Relaxed structures: In0.3125Ga0.6875As/GaAs0.75Sb0.25 on In0.25Al0.75As(001)

Each layer is strained to the substrate's lattice, and an alloy is one quasirandom cell.

Bulk GaAs0.75Sb0.25, strained in its (001) plane (12 As, 16 Ga and 4 Sb atoms), relaxed in r2SCAN+rVV10:
32
Lattice="8.1614 0 0 0 8.1614 0 0 0 11.5227" pbc="T T T"
Ga 0.102 4.067 0.645
Ga 0.021 0.015 0.724
Ga 4.06 0 0.744
Ga 3.976 4.082 0.67
As 2.026 0.014 2.135
As 6.138 0.021 2.138
As 2.023 4.063 2.132
Sb 6.135 4.07 2.137
Ga 1.965 6.122 3.473
Ga 2.034 2.034 3.553
Ga 6.221 6.216 3.598
Ga 6.123 1.957 3.672
As 0.046 2.024 5.014
As 4.031 2.021 5.015
As 0.061 6.138 5.01
Sb 4.045 6.134 5.018
Ga 0.107 0.003 6.426
Ga 0.089 4.077 6.405
Ga 3.97 0.09 6.508
Ga 3.987 3.985 6.485
As 2.019 0.016 7.947
Sb 6.136 0.015 7.947
As 2.021 4.064 7.941
Sb 6.135 4.063 7.947
Ga 2.038 6.135 9.34
Ga 2.022 2.026 9.359
Ga 6.133 2.039 9.546
Ga 6.117 6.12 9.519
As 0.049 2.024 10.829
As 4.03 2.026 10.83
As 0.045 6.137 10.826
As 4.03 6.136 10.829

A superlattice of the two layers (42 As, 39 Ga, 9 In and 6 Sb atoms), relaxed in r2SCAN:
96
Lattice="8.1614 0 0 0 8.1614 0 0 0 34.7102" pbc="T T T"
In 0.023 4.092 0.685
In 0.064 8.148 0.723
In 4.025 0.081 0.836
Ga 4.053 4.015 0.787
As 6.052 4.14 2.186
As 2.102 4.052 2.3
As 6.155 8.081 2.279
As 2.011 0.018 2.446
In 6.139 2.053 3.738
Ga 2.054 6.086 3.729
Ga 6.108 6.092 3.664
Ga 2.035 2.067 3.784
As 4.109 6.109 5.099
As 8.135 6.093 5.086
As 4.006 2.038 5.224
As 0.086 2.051 5.251
Ga 4.09 4.109 6.535
Ga 4.086 8.119 6.533
Ga 8.158 8.11 6.547
Ga 8.156 4.119 6.552
As 6.117 4.08 7.94
As 2.048 4.18 7.878
As 2.057 8.051 7.9
As 6.104 8.155 7.962
Ga 2.061 6.101 9.348
Ga 6.104 6.1 9.35
In 2.062 2.049 9.365
Ga 6.1 2.057 9.361
As 0.012 6.111 10.676
As 8.061 2.038 10.797
As 4.071 6.029 10.761
As 4.18 2.138 10.885
In 0.012 4.118 12.337
Ga 4.085 4.129 12.323
In 4.096 8.122 12.311
In 8.157 8.114 12.323
As 6.027 4.207 13.804
As 2.147 4.086 13.858
As 6.12 8.04 13.906
As 2.053 8.16 13.906
Ga 2.082 2.036 15.266
In 6.092 2.07 15.281
Ga 2.066 6.128 15.274
Ga 6.103 6.096 15.343
As 0.11 2.043 16.697
As 0.027 6.114 16.68
As 4.059 6.133 16.73
As 3.981 2.028 16.796
Ga 0.104 4.069 18.048
Ga 0.023 0.011 18.09
Ga 3.976 4.097 18.109
Ga 4.067 8.145 18.173
As 2.014 0 19.529
As 6.155 0.024 19.534
As 2.014 4.078 19.546
Sb 6.145 4.069 19.545
Ga 2.029 2.031 20.939
Ga 1.957 6.127 20.885
Ga 6.233 6.221 20.992
Ga 6.129 1.955 21.065
As 0.048 2.023 22.404
As 4.03 2.019 22.396
As 0.058 6.14 22.411
Sb 4.051 6.136 22.403
Ga 0.104 0.006 23.812
Ga 0.086 4.076 23.79
Ga 3.969 0.091 23.887
Ga 3.986 3.984 23.863
As 2.018 0.018 25.318
Sb 6.133 0.017 25.321
As 2.018 4.067 25.314
Sb 6.134 4.066 25.326
Ga 2.018 2.026 26.723
Ga 2.034 6.141 26.706
Ga 6.134 2.038 26.913
Ga 6.118 6.126 26.893
As 0.05 2.021 28.195
As 4.025 2.028 28.178
As 0.049 6.148 28.198
As 4.023 6.142 28.183
Ga 0.105 4.069 29.518
Ga 3.967 4.082 29.529
Ga 0.025 0.023 29.631
Ga 4.049 0.008 29.609
As 2.047 0.028 31.035
As 6.108 0.03 31.007
As 2.027 4.061 30.999
Sb 6.124 4.079 30.976
Ga 1.983 6.113 32.34
Ga 6.184 6.215 32.443
Ga 6.093 1.98 32.516
Ga 2.056 2.057 32.458
As 0.013 2.021 33.823
As 0.04 6.141 33.789
As 4.058 2.115 33.933
Sb 4.042 6.064 33.909
